Relaxed structures: P-3m1 ZrS2(0001) on P-3m1 SrMg2Bi2(0001)

7 cells of ZrS2(0001) on 4 of SrMg2Bi2(0001), with [41-50] along [11-20]; the film is strained by −1.4% and −1.4% in the plane and +1.5% along its normal. The learned potential PET-MAD placed the film on the substrate, for up to three pairs of terminations. DFT then relaxed up to 6 Å on each side of the interface, with the rest of the substrate held and the rest of the film rigid, and the same atoms of each slab alone.

The interface (24 Bi, 24 Mg, 56 S, 12 Sr and 28 Zr atoms), relaxed in r2SCAN+rVV10:
144
Lattice="9.5916 0 0 -4.7958 8.3066 0 0 0 57.6" pbc="T T F"
Mg 2.395 1.388 6.547
Mg 7.191 1.388 6.547
Mg -0.002 5.541 6.547
Mg 4.793 5.541 6.547
Bi 0 2.771 7.119
Bi 4.796 2.771 7.119
Bi -2.398 6.924 7.119
Bi 2.398 6.924 7.119
Sr 0.004 0.002 9.247
Sr 4.8 0.002 9.247
Sr -2.394 4.156 9.247
Sr 2.402 4.156 9.247
Bi 2.398 1.384 11.277
Bi 7.194 1.384 11.277
Bi 0 5.538 11.277
Bi 4.796 5.538 11.277
Mg 0 2.769 12.238
Mg 4.796 2.769 12.238
Mg -2.398 6.922 12.238
Mg 2.398 6.922 12.238
Mg 2.398 1.384 14.228
Mg 7.194 1.384 14.228
Mg 0 5.538 14.228
Mg 4.796 5.538 14.228
Bi 0 2.769 15.189
Bi 4.796 2.769 15.189
Bi -2.398 6.922 15.189
Bi 2.398 6.922 15.189
Sr 0 0 17.202
Sr 4.796 0 17.202
Sr -2.398 4.153 17.202
Sr 2.398 4.153 17.202
Bi 2.398 1.384 19.216
Bi 7.194 1.384 19.216
Bi 0 5.538 19.216
Bi 4.796 5.538 19.216
Mg 0 2.769 20.177
Mg 4.796 2.769 20.177
Mg -2.398 6.922 20.177
Mg 2.398 6.922 20.177
Mg 2.398 1.384 22.167
Mg 7.194 1.384 22.167
Mg 0 5.538 22.167
Mg 4.796 5.538 22.167
Bi 0 2.769 23.128
Bi 4.796 2.769 23.128
Bi -2.398 6.922 23.128
Bi 2.398 6.922 23.128
Sr 4.801 0.011 25.17
Sr -2.396 4.152 25.19
Sr 2.381 4.154 25.173
Sr -4.788 8.291 25.169
Bi 7.215 1.319 27.107
Bi 4.738 5.549 27.111
Bi 0.041 5.582 27.125
Bi 2.393 1.384 27.248
Mg -0.056 2.825 28.073
Mg 4.912 2.78 28.057
Mg -2.413 6.814 28.073
Mg 2.426 6.903 28.405
S 8.513 0.166 30.497
S 5.755 2.574 30.49
S -0.358 3.726 30.484
S 3.025 4.973 30.499
S -3.105 6.154 30.485
S 0.343 7.323 30.504
S 2.372 1.385 30.551
Zr 4.387 0.979 32.03
Zr 7.84 2.149 32.012
Zr 1.695 3.336 32.028
Zr 5.079 4.565 32.012
Zr -1.04 5.741 32.007
Zr -3.796 8.131 32.022
Zr 2.358 6.925 32.078
S 7.145 4.151 33.42
S 6.459 0.616 33.488
S 0.268 1.783 33.476
S 3.744 2.987 33.483
S 0.965 5.322 33.483
S 4.427 6.52 33.485
S -1.752 7.681 33.474
S 8.501 0.196 36.426
S 2.335 1.382 36.426
S 5.761 2.569 36.426
S -0.405 3.756 36.426
S 3.02 4.942 36.426
S -3.146 6.129 36.426
S 0.28 7.316 36.426
Zr 4.391 0.988 37.893
Zr 7.816 2.175 37.893
Zr 1.65 3.361 37.893
Zr 5.076 4.548 37.893
Zr -1.09 5.735 37.893
Zr 2.336 6.921 37.893
Zr -3.83 8.108 37.893
S 6.445 0.592 39.359
S 0.279 1.778 39.359
S 3.704 2.965 39.359
S 7.13 4.152 39.359
S 0.964 5.338 39.359
S 4.389 6.525 39.359
S -1.777 7.712 39.359
S 8.501 0.196 42.368
S 2.335 1.382 42.368
S 5.761 2.569 42.368
S -0.405 3.756 42.368
S 3.02 4.942 42.368
S -3.146 6.129 42.368
S 0.28 7.316 42.368
Zr 4.391 0.988 43.834
Zr 7.816 2.175 43.834
Zr 1.65 3.361 43.834
Zr 5.076 4.548 43.834
Zr -1.09 5.735 43.834
Zr 2.336 6.921 43.834
Zr -3.83 8.108 43.834
S 6.445 0.592 45.301
S 0.279 1.778 45.301
S 3.704 2.965 45.301
S 7.13 4.152 45.301
S 0.964 5.338 45.301
S 4.389 6.525 45.301
S -1.777 7.712 45.301
S 8.504 0.197 48.218
S 2.337 1.384 48.218
S 5.763 2.57 48.218
S -0.403 3.757 48.218
S 3.023 4.944 48.218
S -3.143 6.13 48.218
S 0.282 7.317 48.218
Zr 4.399 0.984 49.676
Zr 7.825 2.17 49.676
Zr 1.659 3.357 49.676
Zr 5.084 4.543 49.676
Zr -1.082 5.73 49.676
Zr 2.344 6.917 49.676
Zr -3.822 8.104 49.676
S 6.449 0.592 51.141
S 0.283 1.778 51.141
S 3.709 2.965 51.141
S 7.134 4.152 51.141
S 0.968 5.338 51.141
S 4.394 6.525 51.141
S -1.772 7.712 51.141

The strained slab of P-3m1 ZrS2(0001) alone (56 S and 28 Zr atoms), relaxed in r2SCAN+rVV10:
84
Lattice="9.5916 0 0 -4.7958 8.3066 0 0 0 33.6" pbc="T T F"
S 8.508 0.188 6.521
S 2.343 1.375 6.521
S 5.766 2.562 6.52
S -0.397 3.75 6.518
S 3.027 4.939 6.521
S -3.139 6.125 6.52
S 0.288 7.31 6.522
Zr 4.4 0.975 7.99
Zr 7.826 2.163 7.981
Zr 1.661 3.349 7.984
Zr 5.086 4.536 7.984
Zr -1.082 5.723 7.983
Zr 2.343 6.909 7.993
Zr -3.824 8.098 7.988
S 6.453 0.588 9.448
S 0.286 1.775 9.445
S 3.712 2.96 9.447
S 7.138 4.146 9.444
S 0.97 5.332 9.447
S 4.398 6.519 9.448
S -1.769 7.705 9.447
S 8.507 0.194 12.368
S 2.341 1.38 12.368
S 5.766 2.567 12.368
S -0.4 3.754 12.368
S 3.026 4.94 12.368
S -3.14 6.127 12.368
S 0.286 7.314 12.368
Zr 4.397 0.986 13.835
Zr 7.822 2.173 13.835
Zr 1.656 3.359 13.835
Zr 5.082 4.546 13.835
Zr -1.084 5.733 13.835
Zr 2.341 6.919 13.835
Zr -3.825 8.106 13.835
S 6.451 0.59 15.301
S 0.284 1.777 15.301
S 3.71 2.963 15.301
S 7.136 4.15 15.301
S 0.97 5.337 15.301
S 4.395 6.523 15.301
S -1.771 7.71 15.301
S 8.507 0.194 18.309
S 2.341 1.38 18.309
S 5.766 2.567 18.309
S -0.4 3.754 18.309
S 3.026 4.94 18.309
S -3.14 6.127 18.309
S 0.286 7.314 18.309
Zr 4.397 0.986 19.776
Zr 7.822 2.173 19.776
Zr 1.656 3.359 19.776
Zr 5.082 4.546 19.776
Zr -1.084 5.733 19.776
Zr 2.341 6.919 19.776
Zr -3.825 8.106 19.776
S 6.451 0.59 21.242
S 0.284 1.777 21.242
S 3.71 2.963 21.242
S 7.136 4.15 21.242
S 0.97 5.337 21.242
S 4.395 6.523 21.242
S -1.771 7.71 21.242
S 8.509 0.195 24.159
S 2.343 1.382 24.159
S 5.769 2.568 24.159
S -0.397 3.755 24.159
S 3.028 4.942 24.159
S -3.138 6.128 24.159
S 0.288 7.315 24.159
Zr 4.405 0.982 25.617
Zr 7.831 2.168 25.617
Zr 1.665 3.355 25.617
Zr 5.09 4.542 25.617
Zr -1.076 5.728 25.617
Zr 2.35 6.915 25.617
Zr -3.816 8.102 25.617
S 6.455 0.59 27.082
S 0.289 1.777 27.082
S 3.715 2.963 27.082
S 7.14 4.15 27.082
S 0.974 5.337 27.082
S 4.4 6.523 27.082
S -1.766 7.71 27.082
